Relaxed structures from a DFT study of an O vacancy near the interface of orthorhombic Hf0.5Zr0.5O2(100) on amorphous SiO2

They can include metastable forms and reference structures, such as a clean host or a free molecule. Learned potentials proposed many of the starting structures, and made any amorphous part.

A periodic cell (Hf50O347Si74Zr50, charge +2), relaxed in HSE06:
521
Lattice="11.3553 11.343 0 -11.2586 11.343 0 0 0 25.8547" pbc="T T T"
O 0.638 1.084 0.016
O 2.961 5.97 0.015
O -1.55 7.896 0.097
O 3.002 17.241 0.08
O -1.495 19.263 0.097
O -6.277 7.578 0.162
O 5.007 7.667 0.208
O -3.979 8.855 0.175
O 7.324 8.876 0.214
O -0.056 10.099 0.197
O -8.754 10.846 0.226
O -4.455 12.358 0.203
O 6.813 12.417 0.217
O -6.138 15.745 0.216
O 0.001 21.453 0.202
O 0.45 6.729 0.268
O 2.494 10.874 0.346
O -1.895 13.232 0.265
O 9.408 13.212 0.258
O 0.486 18.07 0.3
O 5.004 15.489 0.361
Hf -7.709 9.114 0.838
Hf 1.215 16.219 0.835
Hf 1.25 4.934 0.853
Hf 3.594 9.228 0.931
Zr -2.131 15.473 0.942
Zr -2.127 4.121 0.966
Zr 2.455 13.059 0.952
Hf -5.346 14.226 1.073
Zr -8.995 12.856 1.245
Zr 4.588 5.894 1.329
Zr -4.573 10.605 1.323
Zr 6.754 10.665 1.306
Hf 5.965 14.126 1.335
Zr 4.677 17.131 1.336
Hf -3.117 7.369 1.355
Zr -0.007 8.4 1.396
Hf 10.387 11.836 1.429
Hf -0.834 11.868 1.425
Hf -3.078 18.74 1.367
Zr 0.065 19.734 1.421
O -2.635 10.843 1.795
O 8.713 10.751 1.788
O 4.286 12.999 1.784
O -0.264 3.858 1.903
O -4.73 6.205 1.87
O 1.923 8.584 1.878
O -0.343 15.236 1.889
O -4.71 17.614 1.889
O 1.993 20.111 1.964
O -3.686 14.699 2.31
O 5.165 10.085 2.359
O 2.031 14.685 2.403
O 7.672 14.698 2.436
O 0.653 1.055 2.501
O 2.835 5.516 2.458
O -6.178 10.156 2.451
O 0.866 12.435 2.451
O 2.113 3.106 2.56
O -2.428 5.599 2.578
O -7.132 7.835 2.572
O 4.145 7.793 2.628
O -1.617 7.983 2.618
O -5.23 12.613 2.644
O -2.423 16.94 2.586
O 3.031 16.93 2.562
O -1.54 19.286 2.615
O -3.969 8.817 2.815
O -0.377 10.208 2.75
O -8.354 11.597 2.794
O 6.487 12.345 2.766
O -6.132 15.521 2.81
O -0.319 21.512 2.776
O 0.542 6.618 2.904
O 7.373 8.81 2.893
O 5.253 15.505 2.943
O 0.642 18 2.92
O -1.545 13.065 3.038
O -1.613 1.717 3.053
O 2.928 10.937 3.079
Zr -4.271 5.13 3.642
Zr 2.361 7.4 3.613
Zr 4.583 11.902 3.634
Zr 0.246 14.204 3.593
Zr -4.268 16.497 3.61
Zr 2.475 18.744 3.625
Zr 0.148 2.859 3.656
Zr -2.14 9.734 3.749
Zr 9.162 9.704 3.757
Hf -5.687 8.588 3.935
Hf 5.592 8.623 3.944
Zr -6.671 11.883 3.886
Hf -3.398 13.202 3.94
Hf 3.375 4.129 3.987
Hf -10.122 10.934 3.999
Hf 1.186 10.932 4.005
Hf 7.939 13.187 4.029
Hf 3.411 15.457 3.987
Hf -1.036 17.696 4.042
Hf -1.089 6.377 4.053
O -3.371 11.174 4.414
O -0.965 4.322 4.531
O -5.487 6.569 4.456
O 5.811 6.582 4.46
O 1.255 8.884 4.526
O 3.556 13.413 4.488
O -0.904 15.658 4.516
O 8.105 11.169 4.57
O -7.598 13.511 4.589
O 1.413 20.276 4.559
O 0.526 1.294 5.038
O 2.736 5.863 5.033
O 5.043 10.38 5.013
O 0.506 12.672 5.03
O -4.02 14.917 4.964
O -1.762 8.134 5.08
O -6.233 10.313 5.064
O 7.313 14.933 5.056
O 2.778 17.201 5.069
O -1.705 19.475 5.085
O 1.641 3.59 5.228
O -2.883 5.86 5.223
O -7.375 8.104 5.237
O 3.911 8.133 5.243
O 1.687 14.937 5.203
O -2.84 17.195 5.212
O -0.682 10.428 5.28
O -0.517 21.764 5.294
O -5.103 12.647 5.362
O 6.217 12.67 5.362
O -8.656 11.201 5.536
O -4.293 8.865 5.586
O 6.973 8.868 5.612
O 0.176 6.592 5.703
O 2.437 11.158 5.732
O -2.148 13.4 5.665
O 9.25 13.431 5.721
O -6.559 15.707 5.666
O 4.707 15.653 5.682
O 0.231 17.943 5.692
Zr -2.229 4.118 6.313
Zr 4.55 6.398 6.267
Zr 0.043 8.69 6.281
Zr -4.459 10.905 6.318
Zr 6.825 10.921 6.297
Zr -8.961 13.218 6.296
Zr 2.33 13.197 6.288
Zr -2.186 15.446 6.273
Zr 4.602 17.702 6.273
Zr 0.105 20.012 6.293
Hf 1.322 5.187 6.647
Hf -3.213 7.466 6.608
Hf -7.686 9.703 6.63
Hf 3.608 9.73 6.609
Hf -0.929 12.047 6.606
Hf 10.376 12.015 6.64
Hf -5.465 14.281 6.645
Hf 1.373 16.521 6.64
Hf -3.174 18.81 6.604
Hf 5.864 14.265 6.665
O -4.911 6.295 7.109
O 1.89 8.621 7.131
O -2.649 10.892 7.147
O -0.356 15.376 7.147
O -4.867 17.654 7.108
O 1.946 19.987 7.149
O -0.389 4.037 7.174
O 8.654 10.893 7.187
O -7.155 13.163 7.226
O 4.145 13.152 7.201
O 0.822 1.157 7.573
O 3.103 5.723 7.636
O -1.434 7.998 7.643
O -5.929 10.274 7.646
O 5.372 10.279 7.639
O 0.842 12.537 7.588
O -1.388 19.341 7.644
O -3.687 14.828 7.658
O 7.648 14.815 7.707
O 3.155 17.058 7.654
O -2.561 5.732 7.841
O -0.304 10.279 7.815
O -2.515 17.074 7.829
O -0.255 21.601 7.846
O 1.964 3.442 7.935
O -7.063 8.024 7.86
O 4.24 8.033 7.855
O 2 14.797 7.924
O -4.767 12.545 7.982
O 6.538 12.548 7.985
O 0.734 6.313 8.329
O -3.819 8.649 8.283
O 7.492 8.633 8.295
O -8.268 10.886 8.321
O 0.781 17.667 8.317
O -1.547 1.808 8.411
O 3.046 10.874 8.366
O -1.529 13.176 8.371
O -6.049 15.368 8.394
O 5.266 15.369 8.401
Zr -4.387 5.254 8.919
Zr 2.482 7.469 8.872
Zr -2.098 9.779 8.886
Zr 9.199 9.775 8.9
Zr 0.206 14.271 8.944
Zr -4.341 16.605 8.902
Zr 2.532 18.804 8.887
Zr 0.167 2.923 8.959
Zr -6.528 12.025 8.971
Zr 4.77 12.019 8.965
Hf 1.199 10.867 9.14
Hf -1.112 6.454 9.184
Hf -10.1 10.855 9.158
Hf -1.071 17.801 9.178
Hf -5.624 8.742 9.299
Hf 5.678 8.744 9.284
Hf -3.353 13.308 9.343
Hf 3.408 4.062 9.366
Hf 7.959 13.303 9.357
Hf 3.451 15.408 9.355
O 1.193 8.812 9.634
O -5.604 6.658 9.682
O 5.69 6.654 9.672
O 1.257 20.151 9.657
O -0.991 4.392 9.831
O -0.956 15.744 9.813
O -3.019 11.323 9.945
O 8.287 11.32 9.969
O -7.727 13.35 10.009
O 3.566 13.353 9.989
O 0.64 1.256 10.094
O 0.659 12.604 10.091
O 2.726 5.86 10.233
O -1.722 8.197 10.214
O -6.16 10.508 10.24
O 5.152 10.507 10.236
O 2.774 17.204 10.241
O -1.666 19.54 10.23
O -2.899 6.003 10.398
O -0.609 10.419 10.351
O -3.963 15.088 10.378
O 7.347 15.085 10.398
O -2.858 17.357 10.391
O -0.553 21.762 10.375
O -7.421 8.234 10.547
O 3.88 8.238 10.532
O 1.6 3.577 10.637
O -5.074 12.834 10.637
O 6.231 12.836 10.629
O 1.641 14.926 10.616
O -4.29 8.999 10.922
O 7.021 8.999 10.917
O 0.001 6.593 11
O -6.599 15.686 11.043
O 4.706 15.686 11.034
O 0.053 17.939 10.998
O -2.152 2.245 11.135
O -9.041 10.881 11.115
O 2.241 10.885 11.106
O -2.104 13.596 11.115
Zr 4.445 6.445 11.44
Zr 0.121 8.706 11.431
Zr 4.497 17.781 11.45
Zr -2.27 4.308 11.498
Zr -9.092 12.92 11.531
Zr 2.207 12.926 11.512
Zr -2.231 15.66 11.482
Zr 0.166 20.046 11.452
Zr -4.589 11.002 11.69
Zr 6.727 10.998 11.678
Hf -1.283 11.798 11.659
Hf 10.02 11.788 11.685
Hf -3.083 7.592 11.828
Hf -3.031 18.946 11.837
Hf 1.212 5.301 11.858
Hf 1.265 16.648 11.853
O 6.374 6.433 12.138
Hf -5.37 14.423 12.123
Hf 5.945 14.425 12.114
O -4.931 6.408 12.15
O 1.808 8.276 12.264
Hf -7.97 9.537 12.341
Hf 3.334 9.543 12.306
O 1.855 19.624 12.289
O -0.45 4.014 12.537
O -0.404 15.37 12.505
O 0.263 1.517 12.599
O -2.869 11.175 12.574
O 8.439 11.154 12.592
O 0.307 12.866 12.589
O 2.993 5.849 12.818
O 3.041 17.199 12.823
O -1.415 8.212 12.856
O -0.359 10.364 12.925
O -1.365 19.564 12.89
O -2.528 5.841 12.98
O -7.815 12.347 12.989
O 3.502 12.358 12.951
O -2.489 17.189 12.976
O -0.298 21.708 12.955
O -6.147 10.426 13.09
O 5.156 10.423 13.059
O -5.204 12.645 13.145
O 6.111 12.643 13.129
O -6.689 7.771 13.181
O 4.606 7.783 13.164
O -3.815 15.201 13.209
O 7.505 15.189 13.212
O 1.892 3.288 13.296
O 1.941 14.644 13.259
Si 0.278 2.892 13.432
Si 0.326 14.251 13.401
O -4.025 8.326 13.506
O 7.278 8.34 13.513
Si -5.197 7.269 13.568
Si 6.097 7.289 13.557
O -6.738 14.785 13.579
O 4.574 14.797 13.562
O 0.8 5.875 13.776
Si -6.487 11.875 13.807
Si 4.822 11.871 13.771
O 0.844 17.221 13.772
Si -0.971 9.301 14
Si -0.906 20.648 14.037
Si -3.477 5.182 14.143
Si -3.452 16.543 14.136
O -8.591 9.879 14.207
O 2.702 9.89 14.166
Si 2.278 6.152 14.319
Si 2.319 17.494 14.325
Si 3.163 3.527 14.41
Si 3.21 14.872 14.382
O -4.791 6.061 14.613
O -4.776 17.414 14.595
O 0.311 8.752 14.793
O 0.375 20.097 14.831
O -0.243 2.655 14.89
O -0.195 14.042 14.859
O -2.111 9.581 15.103
O 2.899 4.921 15.169
O 2.535 7.473 15.182
Si 1.875 8.957 15.177
O 9.241 9.612 15.165
O 2.937 16.252 15.163
O 2.583 18.802 15.206
Si 1.936 20.294 15.223
O -6.521 12.016 15.434
O 4.785 11.994 15.394
O -2.579 4.962 15.462
O -8.368 13.736 15.532
O 2.931 13.715 15.476
O -2.575 16.355 15.472
O 0.421 11.638 15.974
O -10.841 11.639 16.075
Si -0.199 1.769 16.241
Si -0.153 13.124 16.186
O -1.758 7.316 16.425
Si 4.151 13.149 16.371
Si -7.15 13.167 16.428
O -1.684 18.691 16.469
Si -2.082 8.9 16.587
O -1.703 12.964 16.588
O -6.144 14.436 16.617
O 5.155 14.423 16.555
Si -1.867 5.733 16.714
O 1.779 9.565 16.693
O 9.61 12.926 16.653
Si -1.828 17.103 16.715
Si -1.977 20.281 16.654
O 1.86 20.892 16.747
O -0.434 16.336 17.01
O -0.464 5.007 17.083
Si 0.527 10.49 17.14
Si 0.644 21.843 17.245
O 0.6 2.646 17.333
O 0.66 13.984 17.284
O -3.513 9.073 17.366
O 7.856 9.125 17.437
O -0.864 9.657 17.354
O 7.573 14.319 17.439
O -0.756 21.02 17.448
O -3.721 14.318 17.46
Si 6.102 14.835 17.799
O -7.588 12.737 17.943
O 3.701 12.698 17.868
Si -2.45 13.472 17.918
Si 8.828 13.475 17.949
Si -5.182 14.833 17.852
O -2.677 5.5 18.069
Si -0.106 15.162 18.09
O -2.605 16.862 18.092
Si -0.16 3.815 18.155
O -5.138 16.412 18.221
O 6.145 16.418 18.165
O 0.748 11.322 18.517
O -10.406 11.322 18.618
O -2.908 12.175 18.734
O -1.42 14.432 18.727
O -1.497 3.097 18.756
Si -4.205 8.82 18.828
O 8.318 12.213 18.798
Si 7.221 8.873 18.924
Si -3.954 5.736 18.988
Si -3.877 17.091 19.022
O -5.828 8.888 19.072
O -5.667 13.983 19.143
O 5.583 14 19.08
O 5.628 9.107 19.234
O -3.922 7.308 19.276
O 0.8 15.724 19.271
O -3.887 18.663 19.29
O 0.763 4.301 19.364
Si -6.967 13.073 19.429
Si 4.253 13.127 19.351
O 1.386 18.283 19.716
O 1.717 6.708 19.835
O 0.796 9.187 19.83
O -3.556 9.887 19.844
O 8.066 9.828 19.921
Si 0.367 10.728 19.973
Si -2.711 11.239 20.021
Si -10.846 11.009 20.149
Si 8.65 11.319 20.093
O -6.567 11.682 20.121
O 4.645 11.812 20.177
O -1.193 10.838 20.274
Si 1.263 16.796 20.348
O 0.756 20.78 20.264
O -3.831 4.982 20.401
O 10.221 11.311 20.369
O 3.298 13.972 20.369
O -3.731 16.335 20.439
Si 1.266 5.301 20.499
Si -6.495 8.637 20.544
O -8.106 8.669 20.48
O 3.261 8.728 20.522
Si 1.754 8.147 20.571
O -7.803 13.807 20.633
Si 4.869 8.801 20.651
Si 1.706 19.568 20.651
O 2.719 16.429 20.922
O 1.106 11.51 21.162
O -6.164 15.727 21.248
O 2.5 4.711 21.335
O -6.03 7.271 21.283
O 5.394 7.43 21.335
O -10.056 11.854 21.295
O 7.977 12.029 21.35
O -3.194 12.104 21.277
O 5.145 15.582 21.274
Si 3.606 15.192 21.419
O 0.13 5.603 21.615
O -5.925 9.748 21.582
O 0.244 16.857 21.616
Si 3.7 3.721 21.661
O 5.25 9.938 21.745
Si -6.44 11.256 21.681
Si -4.626 15.887 21.701
Si 6.67 15.854 21.681
Si 4.744 11.46 21.759
O 1.081 7.994 22.051
O -4.048 14.481 22.232
O 7.364 14.51 22.214
O 1.245 19.208 22.166
Si -3.978 12.888 22.408
Si 7.281 12.928 22.449
O -7.835 11.179 22.463
O 3.328 11.563 22.479
O -5.469 12.259 22.502
Si 1.746 11.773 22.603
O 5.744 12.449 22.555
Si -9.309 11.737 22.724
O -4.734 5.657 22.832
Si 0.456 6.678 22.788
Si -5.768 6.899 22.836
O -4.656 17.034 22.85
Si 0.537 17.899 22.823
Si 5.595 6.961 22.868
O 3.336 14.919 22.999
O 1.439 13.266 23.157
O -7.457 14.807 23.292
O 4.168 6.661 23.549
O -9.146 13.054 23.647
O 4.19 17.913 23.566
O -0.866 6.8 23.702
O -5.084 8.12 23.687
O 6.285 8.15 23.745
O -10.152 10.741 23.71
O 1.188 10.736 23.728
O -0.801 18.109 23.698
O 1.658 6.224 23.759
O -3.149 12.637 23.783
O 8.112 12.684 23.823
O 1.685 17.381 23.831
Si 2.527 14.053 24.096
Si 2.899 6.918 24.536
Si -8.201 14.058 24.529
Si 2.928 18.122 24.561
O 3.377 13.034 24.995
O 2.758 8.436 25.066
O 2.757 19.655 25.07
Si -5.343 8.61 25.177
Si 5.955 8.673 25.21
Si -1.044 6.398 25.275
Si -10.188 10.936 25.3
Si 1.118 10.941 25.311
Si -3.268 13.163 25.275
Si 7.999 13.236 25.305
Si -1.017 17.764 25.282
O 1.854 14.802 25.438
O -0.575 4.751 25.506
O -0.568 16.115 25.49
O 2.024 3.439 25.588
O -6.053 10.023 25.593
O 5.274 10.099 25.58
O -3.791 14.68 25.552
O 7.549 14.743 25.668
O -2.617 5.849 25.82
O 0.615 12.423 25.784
O -7.31 13.325 25.765
O -2.601 17.223 25.821
